Relaxed structures: Cd0.8125Mg0.1875Te/MgTe on Cd0.8125Mg0.1875Te(001)

Each layer is strained to the substrate's lattice, and an alloy is one quasirandom cell.

Bulk MgTe, strained in its (001) plane (MgTe), relaxed in r2SCAN+rVV10:
{"group": "I-4m2", "cell": {"a": 4.606, "c": 6.375}, "sites": [["Mg", "2d", 0, 0.5, 0.75], ["Te", "2b", 0, 0, 0.5]]}

A superlattice of the two layers (19 Cd, 29 Mg and 48 Te atoms), relaxed in r2SCAN:
96
Lattice="9.2122 0 0 0 9.2122 0 0 0 38.6616" pbc="T T T"
Mg 4.615 4.607 0.789
Cd 9.204 4.609 0.798
Cd 4.614 9.21 0.782
Cd 9.204 9.211 0.798
Te 2.333 4.607 2.394
Te 6.878 4.64 2.421
Te 2.309 9.211 2.428
Te 6.904 9.184 2.453
Cd 6.899 2.315 4.047
Cd 2.312 2.313 4.055
Cd 2.315 6.898 4.062
Mg 6.902 6.902 4.056
Te 4.607 2.334 5.715
Te 9.21 2.307 5.683
Te 4.639 6.875 5.689
Te 9.186 6.906 5.658
Mg 4.604 4.613 7.32
Cd 9.208 4.614 7.324
Cd -0.001 9.204 7.315
Cd 4.608 9.203 7.307
Te 2.329 4.607 8.93
Te 6.877 4.606 8.933
Te 2.306 9.209 8.956
Te 6.907 9.211 8.961
Cd 2.311 2.31 10.593
Cd 6.899 2.311 10.594
Cd 2.311 6.9 10.594
Cd 6.899 6.9 10.594
Te 9.21 2.307 12.229
Te -0.001 6.905 12.226
Te 4.606 2.331 12.259
Te 4.606 6.878 12.256
Cd 9.204 -0.001 13.868
Mg 4.613 4.605 13.873
Cd 9.205 4.607 13.882
Cd 4.613 9.21 13.866
Te 2.303 -0.001 15.505
Te 2.333 4.607 15.481
Te 6.878 4.637 15.503
Te 6.909 9.184 15.528
Cd 2.305 2.311 17.139
Cd 6.907 2.311 17.129
Cd 2.307 6.902 17.147
Mg 6.91 6.902 17.136
Te 4.608 2.303 18.796
Te 9.21 2.308 18.788
Te 4.641 6.91 18.768
Te 9.181 6.906 18.761
Mg 9.211 9.205 20.35
Mg 4.608 4.615 20.36
Mg 9.211 4.615 20.358
Mg 4.608 9.205 20.357
Te 2.302 4.611 21.943
Te 6.911 4.608 21.949
Te 2.301 9.209 21.938
Te 6.912 9.211 21.945
Mg 2.303 2.303 23.526
Mg 6.91 2.303 23.533
Mg 2.303 6.91 23.534
Mg 6.91 6.91 23.536
Te 0.002 2.303 25.12
Te 4.605 2.303 25.118
Te 0.001 6.91 25.123
Te 4.606 6.91 25.122
Mg 0.001 0.001 26.71
Mg 4.606 0.001 26.709
Mg 0.001 4.606 26.709
Mg 4.606 4.606 26.709
Te 2.303 0 28.298
Te 6.909 0.001 28.298
Te 2.303 4.606 28.298
Te 6.909 4.606 28.297
Mg 2.303 2.303 29.886
Mg 6.91 2.303 29.886
Mg 2.303 6.909 29.886
Mg 6.91 6.91 29.886
Te 0 2.302 31.475
Te 4.606 2.303 31.473
Te 0 6.911 31.475
Te 4.606 6.91 31.473
Mg 0.001 0.001 33.066
Mg 4.605 0.001 33.061
Mg 0.001 4.606 33.061
Mg 4.605 4.606 33.06
Te 2.304 4.604 34.65
Te 6.909 4.605 34.646
Te 2.306 0.002 34.654
Te 6.906 0.001 34.65
Mg 2.31 2.304 36.243
Mg 6.902 2.304 36.236
Mg 2.311 6.908 36.235
Mg 6.902 6.908 36.232
Te 4.61 2.335 37.829
Te 9.208 2.303 37.807
Te 4.608 6.875 37.822
Te 9.211 6.911 37.798
